Relaxed structures from a DFT study of these cases:
- N on O's site with added H near the interface of amorphous Al2O3 on amorphous InGaZn4O7
- N on O's site near the interface of amorphous Al2O3 on amorphous InGaZn4O7

They can include metastable forms and reference structures, such as a clean host or a free molecule. Learned potentials proposed many of the starting structures, and made any amorphous part.

A periodic cell (Al52Ga11HIn11NO154Zn44), relaxed in r2SCAN:
274
Lattice="11 0 0 0 11 0 0 0 25.5228" pbc="T T T"
Al 3.613 1.346 0.035
Zn 3.556 4.392 0.041
Zn 0.548 1.324 0.198
O 5.508 3.9 0.161
O 8.552 7.748 0.175
Al 10.68 4.578 0.342
Zn 2.268 6.945 0.337
Zn 5.091 8.64 0.374
Ga 6.636 0.504 0.511
Zn 10.516 7.895 0.45
In 7.55 5.821 0.637
O 7.002 9.733 0.578
O 3.205 8.824 0.769
Zn 8.608 2.31 1.41
O 2.986 5.6 1.441
O 6.011 7.202 1.44
O 3.948 1.862 1.694
O 10.412 1.565 1.821
O 7.754 4.013 2.028
O 6.85 1.399 2.107
O 10.841 4.47 2.139
O 0.84 7.61 2.113
In 7.744 8.451 2.126
In 5.679 3.232 2.257
Zn 4.439 6.543 2.389
Zn 1.344 5.717 2.579
O 8.758 6.634 2.591
Zn 2.328 8.904 2.589
Zn 10.775 10.902 2.791
O 1.685 10.687 2.94
Ga 3.029 0.968 3.049
O 9.517 9.422 2.955
Zn 0.343 2.755 3.161
O 4.9 4.929 3.326
Zn 10.416 7.687 3.533
In 8.992 4.793 3.579
O 3.738 7.921 3.626
O 6.923 9.612 3.62
Zn 6.215 0.701 3.83
O 2.161 2.448 3.798
O 4.36 10.972 3.834
O 5.368 2.544 4.347
Zn 5.172 9.056 4.301
O 1.959 5.473 4.433
Ga 8.611 10.22 4.487
O 10.232 3.359 4.71
In 3.456 3.845 4.678
O 10.279 0.252 4.76
Zn 5.79 5.764 4.833
O 0.754 8.322 4.926
O 9.87 6.226 5.098
Zn 2.514 7.339 5.096
O 7.617 0.621 5.241
O 7.557 4.73 5.216
Zn 0.833 10.251 5.422
O 6.648 7.252 5.664
Zn 4.236 0.367 5.761
In 0.433 4.797 5.753
Zn 9.463 1.675 5.905
H 7.962 8.541 5.918
O 8.816 9.025 5.907
O 4.681 4.699 6.093
Ga 8.173 6.271 6.139
O 5.264 9.711 6.111
O 2.388 0.151 6.212
In 6.407 3.13 6.188
O 1.91 3.543 6.637
In 10.609 7.837 6.716
O 3.289 7.792 6.807
Zn 6.723 10.872 6.886
O 5.338 1.42 6.997
Zn 1.579 1.635 7.057
O 8.184 2.395 7.192
Zn 5.405 8.148 7.195
O 0.735 6.103 7.393
O 0.652 9.488 7.432
Zn 2.697 9.558 7.521
O 10.74 1.495 7.583
N 8.921 6.849 7.774
Zn 4.736 5.136 7.98
O 6.299 4.059 8.192
Zn 2.434 6.777 8.204
O 6.793 9.711 8.435
Ga 2.008 3.86 8.502
O 5.622 6.795 8.532
Zn 4.255 1.181 8.591
Zn 9.74 2.843 8.584
Zn 10.998 10.851 8.65
O 2.585 2.132 8.89
Zn 7.048 2.401 8.859
Zn 7.349 5.631 8.935
Zn 10.242 5.72 8.929
O 3.848 10.296 8.903
O 3.173 5.118 9.134
In 8.332 8.482 9.087
O 0.423 4.015 9.397
O 8.798 4.408 9.4
O 9.517 10.092 9.726
O 2.377 7.764 9.807
O 5.706 1.406 9.925
O 8.603 2.002 10.108
Zn 5.734 10.237 10.08
O 1.173 10.965 10.23
O 10.502 7.066 10.313
Zn 5.532 7.293 10.398
O 7.533 7.086 10.454
In 2.868 9.623 10.698
Ga 8.578 0.334 10.851
In 2.139 1.703 10.969
Ga 1.146 7.251 11.051
Ga 8.448 3.641 11.151
Zn 3.504 5.091 11.229
O 4.781 8.855 11.249
Ga 5.416 2.459 11.398
O 6.618 3.882 11.358
Zn 0.415 4.425 11.36
Zn 10.804 9.945 11.396
O 7.162 10.388 11.405
O 3.717 3.176 11.523
Zn 9.02 6.94 11.725
O 3.491 0.331 11.812
O 9.616 4.919 11.869
O 4.964 6.141 11.941
O 1.752 5.76 12.048
O 1.238 8.806 12.039
O 0.727 2.676 12.148
O 9.818 0.395 12.198
O 9.425 8.637 12.653
Zn 6.497 5.305 12.765
O 8.469 2.611 12.897
Zn 4.759 7.844 12.98
Zn 7.764 9.559 13.035
O 5.639 1.621 13.137
Ga 10.206 1.965 13.125
Al 4.122 0.535 13.419
O 8.017 6.229 13.618
Zn 0.041 8.578 13.683
Zn 9.685 5.284 13.805
O 3.035 7.528 13.876
Zn 4.321 3.258 14.049
Al 2.029 6.069 14.015
Ga 7.118 2.412 14.119
Zn 1.58 2.703 14.138
O 6.353 8.317 14.108
O 2.742 4.427 14.231
O 0.247 6.667 14.229
O 3.195 1.663 14.298
O 6.199 4.069 14.328
O 4.24 9.984 14.327
O 0.227 1.252 14.421
O 10.547 3.728 14.395
O 7.226 10.632 14.61
O 1.256 9.621 14.83
Al 2.876 8.918 14.936
Al 7.585 7.308 14.972
Al 5.799 9.76 15.25
Al 0.388 10.995 15.551
O 7.806 1.886 15.769
O 9.051 7.827 15.846
Al 8.146 0.179 15.976
Al 5.908 4.771 16.048
O 4.364 5.692 16.007
O 1.849 6.013 15.994
O 9.732 10.422 15.957
O 4.598 3.243 16.147
Al 10.766 3.769 16.113
Al 2.98 4.429 16.143
Al 0.21 6.707 16.056
O 6.845 6.366 16.241
O 1.503 3.257 16.262
O 5.33 0.159 16.55
O 10.114 5.419 16.587
O 3.201 8.421 16.587
O 6.361 8.895 16.7
O 7.4 4.148 16.979
Al 9.745 8.964 16.968
O 0.924 0.522 17.063
Al 4.839 1.781 17.097
O 0.346 8.192 17.066
O 9.859 2.855 17.244
Al 3.51 6.492 17.395
Al 1.621 1.994 17.527
Al 7.964 2.529 17.525
Al 8.539 5.383 17.523
O 7.742 0.009 17.723
Al 6.422 7.458 17.797
Al 1.937 8.66 17.823
O 3.29 1.536 17.94
O 3.08 4.722 17.931
Al 6.082 10.243 17.972
O 6.166 2.326 18.202
O 5.021 6.562 18.435
O 7.782 6.604 18.577
O 2.422 7.199 18.621
O 9.488 9.427 18.669
O 2.223 10.034 18.847
O 1.096 2.931 18.928
O 8.783 1.9 19.099
Al 10.196 3.074 19.098
O 9.17 4.576 19.081
O 5.993 8.822 19.082
Al 8.941 0.136 19.236
O 5.088 0.128 19.324
Al 3.329 0.347 19.254
Al 2.508 4.177 19.479
Al 5.74 3.09 19.714
O 3.94 3.096 20.105
O 6.452 4.684 20.051
O 1.134 5.291 20.062
Al 8.186 5.618 20.145
Al 5.19 5.926 20.074
Al 10.006 8.497 20.064
O 0.732 8.407 20.158
O 10.677 0.251 20.267
Al 2.023 6.958 20.327
Al 1.184 10.141 20.426
O 9.351 6.981 20.47
O 3.569 5.573 20.635
Al 5.042 8.639 20.565
O 7.758 10.802 20.557
O 2.449 0.419 20.799
Al 6.105 0.336 20.852
O 10.522 3.034 20.942
O 3.312 8.332 20.974
O 5.908 2.061 21.146
O 5.854 7.152 21.188
Al 0.565 4.365 21.419
O 9.519 9.181 21.646
Al 10.739 1.433 21.666
O 5.301 9.979 21.661
Al 4.261 2.621 21.844
O 2.179 3.764 22.047
O 8.362 5.543 22.023
O 1.828 6.635 22.137
Al 9.025 7.292 22.189
Al 8.405 10.48 22.227
O 0.95 10.063 22.373
O 9.231 1.127 22.525
Al 3.28 5.332 22.503
Al 2.346 0.317 22.592
Al 2.971 8.067 22.743
O 3.961 1.144 22.779
O 4.71 4.078 22.809
O 1.06 1.617 22.934
O 6.837 0.314 23.004
O 10.785 4.811 22.965
O 7.631 7.934 23.008
Al 5.97 7.218 23.076
O 4.206 6.825 23.162
Al 8.954 4.574 23.333
O 10.427 7.486 23.284
O 7.547 3.375 23.398
Al 10.613 9.303 23.381
Al 5.069 10.561 23.385
O 3.262 9.835 23.485
Al 7.895 1.655 23.551
Al 0.812 6.354 23.656
Al 1.639 3.26 23.771
O 8.964 9.944 23.899
Al 6.033 4.214 23.991
O 2.276 5.094 24.093
O 5.755 8.862 24.094
O 6.527 5.878 24.203
O 1.93 7.863 24.218
Al 7.696 8.889 24.554
O 3.02 2.739 24.754
Al 2.116 9.563 25.003
O 5.042 0.405 25.087
O 0.395 3.159 25.109
O 9.074 4.738 25.117
O 0.292 9.527 25.099
O 8.014 1.472 25.277
O 0.347 6.145 25.436
O 2.168 0.32 25.465

A periodic cell (Al52Ga11HIn11NO154Zn44), relaxed in r2SCAN:
274
Lattice="11 0 0 0 11 0 0 0 25.5228" pbc="T T T"
Al 3.616 1.348 0.03
Zn 3.558 4.397 0.053
Zn 0.549 1.337 0.153
O 5.514 3.896 0.165
O 8.553 7.74 0.151
Al 10.671 4.582 0.355
Zn 2.224 6.961 0.373
Zn 5.071 8.621 0.357
Ga 6.631 0.482 0.515
Zn 10.496 7.908 0.483
O 6.994 9.715 0.556
In 7.544 5.799 0.669
O 3.192 8.842 0.78
Zn 8.605 2.285 1.414
O 2.969 5.602 1.437
O 5.964 7.194 1.406
O 3.95 1.853 1.693
O 10.422 1.553 1.785
O 6.85 1.34 2.121
O 7.771 3.945 2.065
O 10.849 4.459 2.143
O 0.857 7.601 2.133
In 7.719 8.426 2.098
In 5.715 3.191 2.257
Zn 4.434 6.52 2.39
O 8.585 6.551 2.523
Zn 1.341 5.695 2.604
Zn 2.374 8.88 2.611
Zn 10.674 10.869 2.681
O 9.536 9.338 2.86
Ga 3.036 0.954 3.034
O 1.648 10.666 3.003
Zn 0.311 2.745 3.155
O 4.857 4.865 3.289
In 8.954 4.811 3.635
Zn 10.483 7.713 3.6
O 3.774 7.911 3.639
O 6.923 9.615 3.587
O 2.143 2.407 3.808
Zn 6.239 0.643 3.874
O 4.335 10.996 3.886
O 5.501 2.542 4.355
O 2.012 5.437 4.439
Zn 5.3 8.913 4.431
Ga 8.613 10.03 4.521
O 10.251 0.16 4.71
O 10.188 3.293 4.711
In 3.461 3.796 4.66
Zn 5.742 5.708 4.789
O 10.073 6.213 4.914
O 0.911 8.397 4.96
Zn 1.015 10.346 4.998
Zn 2.584 7.289 5.098
O 7.664 0.453 5.318
O 7.571 5.018 5.267
O 6.283 7.359 5.53
O 8.936 8.547 5.547
In 0.427 4.76 5.7
Zn 4.159 0.362 5.793
Zn 9.416 1.576 5.869
Ga 8.055 6.858 5.939
O 4.652 4.654 6.098
In 6.437 3.226 6.185
O 5.17 9.741 6.188
O 2.286 0.061 6.268
O 1.853 3.48 6.632
In 10.666 7.854 6.628
O 3.223 7.736 6.867
Zn 6.645 10.888 6.902
O 5.294 1.472 6.977
Zn 1.502 1.589 7.069
O 8.18 2.424 7.154
Zn 5.223 8.124 7.191
O 0.685 6.061 7.38
O 10.674 1.381 7.605
Zn 2.589 9.51 7.551
N 8.833 6.904 7.709
Zn 4.717 5.141 7.979
O 0.653 9.104 7.963
O 6.293 4.078 8.201
Zn 2.341 6.766 8.274
Ga 1.985 3.823 8.48
O 5.615 6.811 8.519
O 6.805 9.887 8.522
Zn 4.233 1.16 8.566
Zn 9.71 2.81 8.553
Zn 7.389 5.685 8.74
Zn 10.997 10.785 8.686
Zn 7.018 2.394 8.826
Zn 10.198 5.681 8.768
O 2.552 2.1 8.894
O 3.798 10.284 8.888
In 8.269 8.542 8.986
O 3.146 5.078 9.124
O 0.396 3.995 9.374
O 8.797 4.438 9.359
H 0.009 7.902 9.45
O 9.491 10.078 9.793
O 5.676 1.432 9.916
O 2.579 7.644 9.952
O 8.581 2.039 10.106
O 10.757 7.174 10.069
Zn 5.734 10.299 10.149
O 1.167 10.965 10.291
O 7.551 7.152 10.409
Zn 5.533 7.312 10.38
In 2.884 9.631 10.689
Ga 8.56 0.367 10.852
In 2.156 1.705 10.98
Ga 8.444 3.722 11.11
Zn 3.53 5.088 11.19
Ga 1.308 7.218 11.173
Zn 0.399 4.393 11.318
O 4.813 8.885 11.263
Ga 5.423 2.475 11.397
O 6.616 3.907 11.369
Zn 10.797 9.989 11.444
O 3.72 3.183 11.534
O 7.127 10.51 11.495
O 3.521 0.335 11.809
O 9.633 5.072 11.79
Zn 8.83 6.993 11.813
O 4.957 6.164 11.932
O 1.223 8.808 12.05
O 0.719 2.677 12.143
O 1.74 5.691 12.091
O 9.772 0.415 12.238
O 9.426 8.641 12.643
Zn 6.451 5.304 12.786
O 8.503 2.726 12.891
Zn 4.764 7.867 12.979
O 5.649 1.655 13.149
Ga 10.203 1.99 13.13
Zn 7.777 9.61 13.05
Al 4.143 0.535 13.42
O 8.006 6.229 13.621
Zn 0.028 8.577 13.706
Zn 9.706 5.299 13.768
O 3.023 7.525 13.866
Ga 7.142 2.453 14.106
Zn 1.587 2.707 14.146
Zn 4.328 3.244 14.065
Al 2.037 6.052 14.066
O 6.36 8.325 14.111
O 0.249 6.675 14.234
O 3.193 1.65 14.292
O 6.198 4.087 14.345
O 2.755 4.415 14.255
O 4.246 9.98 14.327
O 0.217 1.274 14.432
O 10.575 3.764 14.39
O 7.222 10.64 14.627
O 1.255 9.635 14.819
Al 2.873 8.92 14.933
Al 7.579 7.316 14.985
Al 5.801 9.763 15.265
Al 0.387 0.006 15.552
O 7.823 1.904 15.752
O 9.063 7.829 15.833
O 9.732 10.425 15.947
Al 8.151 0.196 15.978
O 4.356 5.69 16.018
O 1.837 6.004 16
Al 10.772 3.779 16.116
Al 5.907 4.779 16.064
Al 0.199 6.713 16.064
O 4.597 3.239 16.157
Al 2.986 4.413 16.164
O 6.831 6.375 16.243
O 1.504 3.251 16.272
O 5.327 0.156 16.558
O 10.113 5.424 16.598
O 3.194 8.42 16.581
O 6.382 8.9 16.708
O 7.402 4.156 16.985
Al 9.744 8.972 16.965
O 0.919 0.521 17.067
Al 4.839 1.777 17.11
O 0.347 8.201 17.063
O 9.86 2.864 17.244
Al 3.51 6.486 17.412
Al 1.617 1.99 17.541
Al 7.967 2.534 17.528
Al 8.549 5.377 17.542
O 7.746 0.029 17.72
Al 6.422 7.462 17.807
Al 1.938 8.664 17.828
O 3.288 1.535 17.947
O 3.077 4.72 17.945
Al 6.089 10.252 17.984
O 6.17 2.332 18.201
O 5.023 6.559 18.44
O 7.784 6.606 18.577
O 2.42 7.201 18.623
O 9.482 9.431 18.665
O 2.231 10.038 18.849
O 1.094 2.932 18.937
O 8.786 1.907 19.101
Al 10.199 3.077 19.108
O 9.171 4.577 19.093
O 5.983 8.825 19.083
Al 8.947 0.144 19.243
O 5.097 0.142 19.33
Al 3.336 0.349 19.265
Al 2.507 4.18 19.501
Al 5.742 3.089 19.718
O 3.942 3.093 20.11
O 6.451 4.685 20.051
O 1.125 5.297 20.064
Al 5.185 5.922 20.081
O 0.728 8.413 20.147
Al 10.001 8.499 20.061
Al 8.183 5.62 20.156
O 10.676 0.258 20.264
Al 2.015 6.962 20.333
Al 1.181 10.145 20.428
O 9.351 6.982 20.469
O 3.562 5.57 20.636
Al 5.034 8.638 20.57
O 7.757 10.802 20.552
O 2.445 0.423 20.802
Al 6.11 0.34 20.874
O 10.521 3.037 20.949
O 3.304 8.33 20.979
O 5.914 2.067 21.152
O 5.848 7.15 21.187
Al 0.553 4.377 21.427
O 9.517 9.184 21.639
Al 10.738 1.435 21.674
O 5.287 9.981 21.658
Al 4.268 2.622 21.85
O 2.169 3.77 22.043
O 8.358 5.547 22.026
O 1.821 6.639 22.142
Al 9.025 7.296 22.189
Al 8.406 10.479 22.224
O 0.942 10.07 22.372
O 9.228 1.127 22.524
Al 3.273 5.333 22.51
Al 2.344 0.319 22.594
O 3.959 1.145 22.779
O 4.705 4.08 22.813
Al 2.966 8.064 22.752
O 1.06 1.618 22.946
O 6.831 0.315 22.983
O 10.772 4.824 22.968
O 7.623 7.943 22.991
Al 5.968 7.214 23.078
O 4.202 6.821 23.16
Al 8.942 4.582 23.347
O 10.428 7.494 23.279
O 7.542 3.374 23.396
Al 10.611 9.305 23.389
Al 5.063 10.553 23.387
Al 7.888 1.654 23.55
O 3.25 9.84 23.488
Al 0.805 6.359 23.667
Al 1.641 3.275 23.774
O 8.961 9.946 23.893
Al 6.032 4.216 23.996
O 2.268 5.095 24.094
O 5.74 8.859 24.08
O 6.534 5.877 24.2
O 1.928 7.864 24.229
Al 7.698 8.881 24.548
O 3.021 2.744 24.757
Al 2.11 9.566 25.011
O 5.04 0.404 25.08
O 0.391 3.173 25.1
O 9.064 4.725 25.128
O 0.287 9.534 25.106
O 8 1.461 25.274
O 0.328 6.155 25.442
O 2.169 0.322 25.485

A periodic cell (Al52Ga11HIn11NO154Zn44), relaxed in r2SCAN:
274
Lattice="11 0 0 0 11 0 0 0 25.5228" pbc="T T T"
Al 3.61 1.337 0.046
Zn 3.556 4.392 0.049
O 8.554 7.737 0.149
Zn 0.545 1.327 0.17
O 5.508 3.884 0.161
Al 10.667 4.573 0.354
Zn 2.224 6.956 0.373
Zn 5.071 8.618 0.359
Ga 6.637 0.479 0.495
Zn 10.499 7.903 0.478
O 6.993 9.711 0.554
In 7.545 5.798 0.666
O 3.191 8.832 0.782
Zn 8.615 2.272 1.414
O 2.971 5.596 1.437
O 5.971 7.191 1.407
O 3.955 1.83 1.709
O 10.43 1.541 1.807
O 6.856 1.343 2.098
O 7.771 3.938 2.058
O 10.846 4.448 2.145
O 0.858 7.591 2.123
In 7.732 8.427 2.095
In 5.711 3.182 2.251
Zn 4.439 6.515 2.385
O 8.594 6.549 2.522
Zn 1.338 5.687 2.595
Zn 2.373 8.868 2.62
Zn 10.731 10.868 2.731
O 9.553 9.347 2.858
O 1.68 10.647 3.045
Ga 3.054 0.931 3.063
Zn 0.331 2.738 3.164
O 4.855 4.852 3.281
In 8.96 4.796 3.623
Zn 10.482 7.706 3.596
O 3.793 7.905 3.641
O 6.944 9.611 3.59
Zn 6.27 0.637 3.833
O 2.159 2.396 3.821
O 4.38 10.961 3.882
O 5.499 2.526 4.356
O 1.997 5.428 4.435
Zn 5.314 8.923 4.42
Ga 8.653 10.03 4.509
O 10.297 0.148 4.741
O 10.203 3.292 4.719
In 3.458 3.8 4.668
Zn 5.772 5.681 4.763
O 10.033 6.21 4.926
O 0.911 8.357 4.927
Zn 2.578 7.277 5.075
Zn 1.022 10.297 5.131
O 7.713 0.489 5.25
O 7.582 4.981 5.264
O 6.323 7.337 5.483
O 8.954 8.559 5.555
In 0.415 4.777 5.718
Zn 4.23 0.366 5.774
Zn 9.455 1.597 5.862
Ga 8.105 6.85 5.918
O 4.665 4.661 6.092
In 6.455 3.221 6.175
O 5.25 9.72 6.234
O 2.379 0.122 6.254
O 1.869 3.518 6.639
In 10.684 7.878 6.651
O 3.234 7.755 6.834
Zn 6.684 10.929 6.805
O 5.33 1.465 6.988
Zn 1.529 1.617 7.033
Zn 5.223 8.01 7.091
O 8.165 2.366 7.168
O 0.688 6.09 7.386
O 10.704 1.464 7.592
Zn 2.666 9.548 7.554
N 8.856 6.878 7.7
O 0.683 9.378 7.652
Zn 4.725 5.126 7.983
O 6.304 4.078 8.187
Zn 2.359 6.761 8.231
Ga 1.996 3.833 8.495
O 5.627 6.81 8.506
O 7.133 10.062 8.527
Zn 4.243 1.172 8.563
Zn 9.709 2.841 8.551
Zn 7.405 5.684 8.719
Zn 0.023 10.855 8.678
Zn 7.019 2.414 8.841
Zn 10.236 5.709 8.846
H 7.864 10.625 8.832
O 2.575 2.112 8.897
O 3.899 10.272 8.926
O 3.156 5.103 9.121
In 8.62 8.383 9.194
O 0.417 4.013 9.396
O 8.797 4.426 9.361
O 9.499 10.189 9.802
O 5.681 1.433 9.932
O 2.388 7.716 9.858
O 8.577 2.024 10.114
O 10.426 7.129 10.236
Zn 5.676 10.342 10.231
O 1.195 10.983 10.269
Zn 5.563 7.3 10.377
O 7.539 7.126 10.454
In 2.862 9.603 10.7
Ga 8.577 0.428 11.002
In 2.164 1.719 10.989
Ga 1.072 7.268 11.035
Ga 8.432 3.693 11.113
Zn 3.468 5.131 11.206
Zn 0.407 4.41 11.345
O 4.793 8.855 11.251
Ga 5.408 2.501 11.401
O 6.609 3.913 11.356
O 3.708 3.209 11.534
Zn 10.833 10.036 11.451
O 7.144 10.473 11.486
O 3.53 0.324 11.801
Zn 8.967 6.93 11.774
O 9.614 4.948 11.858
O 4.946 6.158 11.922
O 1.698 5.78 12.035
O 1.203 8.808 12.037
O 0.741 2.688 12.172
O 9.842 0.437 12.299
O 9.402 8.647 12.649
Zn 6.463 5.318 12.767
O 8.454 2.627 12.873
Zn 4.742 7.84 12.98
O 5.641 1.645 13.132
Zn 7.736 9.537 13.064
Ga 10.206 2.048 13.193
Al 4.144 0.534 13.416
O 7.995 6.238 13.62
Zn 0.011 8.586 13.692
Zn 9.669 5.304 13.808
O 3.012 7.533 13.868
Al 2.003 6.074 14.011
Ga 7.117 2.438 14.114
Zn 1.608 2.693 14.145
Zn 4.318 3.27 14.052
O 6.333 8.313 14.117
O 2.727 4.433 14.221
O 0.218 6.673 14.226
O 3.213 1.657 14.293
O 6.188 4.087 14.332
O 4.232 9.982 14.328
O 10.494 3.73 14.398
O 0.237 1.288 14.465
O 7.204 10.628 14.622
O 1.241 9.631 14.821
Al 2.86 8.921 14.935
Al 7.566 7.311 14.987
Al 5.78 9.761 15.27
Al 0.379 0.002 15.562
O 7.803 1.893 15.757
O 9.045 7.826 15.841
O 9.721 10.423 15.948
Al 8.135 0.185 15.974
O 4.346 5.697 16.007
O 1.821 6.008 15.978
O 4.586 3.248 16.147
Al 10.753 3.764 16.116
Al 2.96 4.439 16.142
Al 5.893 4.775 16.058
Al 0.188 6.709 16.057
O 6.826 6.367 16.248
O 1.491 3.256 16.256
O 5.314 0.155 16.558
O 10.1 5.415 16.585
O 3.185 8.42 16.584
O 6.364 8.896 16.709
O 7.392 4.147 16.978
Al 9.733 8.968 16.966
O 0.911 0.514 17.079
Al 4.827 1.783 17.098
O 0.335 8.195 17.062
O 9.848 2.849 17.247
Al 3.508 6.492 17.407
Al 1.609 1.992 17.53
Al 7.953 2.526 17.528
Al 8.531 5.376 17.533
O 7.734 0.023 17.719
Al 6.415 7.461 17.81
Al 1.926 8.659 17.829
O 3.279 1.536 17.938
O 3.062 4.726 17.928
Al 6.076 10.25 17.985
O 6.155 2.33 18.197
O 5.017 6.554 18.439
O 7.776 6.603 18.579
O 2.415 7.197 18.623
O 9.472 9.427 18.665
O 2.226 10.032 18.849
O 1.085 2.936 18.924
O 8.771 1.903 19.105
Al 10.188 3.071 19.105
O 9.162 4.573 19.085
O 5.974 8.822 19.084
Al 8.935 0.14 19.241
O 5.085 0.138 19.329
Al 3.325 0.35 19.258
Al 2.498 4.18 19.483
Al 5.731 3.087 19.715
O 6.444 4.681 20.05
O 3.93 3.094 20.1
O 1.123 5.291 20.066
Al 5.181 5.92 20.081
O 0.722 8.408 20.143
Al 9.995 8.493 20.058
Al 8.179 5.614 20.152
O 10.668 0.253 20.26
Al 2.012 6.957 20.333
Al 1.174 10.141 20.424
O 9.347 6.975 20.467
O 3.557 5.568 20.635
Al 5.026 8.636 20.571
O 7.746 10.797 20.551
O 2.434 0.425 20.796
Al 6.099 0.339 20.872
O 10.521 3.029 20.944
O 3.297 8.327 20.981
O 5.898 2.065 21.148
O 5.841 7.148 21.187
Al 0.556 4.365 21.426
O 9.51 9.178 21.636
Al 10.735 1.428 21.671
O 5.279 9.98 21.659
Al 4.248 2.622 21.845
O 2.171 3.756 22.047
O 8.356 5.54 22.023
O 1.817 6.631 22.143
Al 9.021 7.29 22.187
Al 8.399 10.474 22.221
O 0.936 10.064 22.365
O 9.223 1.121 22.516
Al 3.27 5.327 22.51
Al 2.337 0.313 22.589
O 3.949 1.143 22.775
O 4.699 4.075 22.812
Al 2.961 8.059 22.754
O 1.053 1.61 22.946
O 6.825 0.313 22.984
O 10.771 4.814 22.966
O 7.62 7.934 22.993
Al 5.962 7.209 23.079
O 4.197 6.816 23.161
Al 8.94 4.576 23.343
O 10.424 7.487 23.276
O 7.539 3.37 23.392
Al 10.607 9.3 23.384
Al 5.055 10.552 23.386
Al 7.888 1.651 23.543
O 3.243 9.837 23.489
Al 0.801 6.351 23.666
Al 1.637 3.262 23.779
O 8.957 9.941 23.889
Al 6.028 4.209 23.993
O 2.264 5.085 24.094
O 5.736 8.856 24.079
O 6.528 5.87 24.201
O 1.924 7.857 24.23
Al 7.695 8.875 24.545
O 3.012 2.732 24.771
Al 2.107 9.56 25.015
O 5.036 0.401 25.078
O 0.383 3.16 25.104
O 9.061 4.721 25.125
O 0.284 9.529 25.1
O 8.012 1.457 25.266
O 0.325 6.144 25.44
O 2.165 0.311 25.501
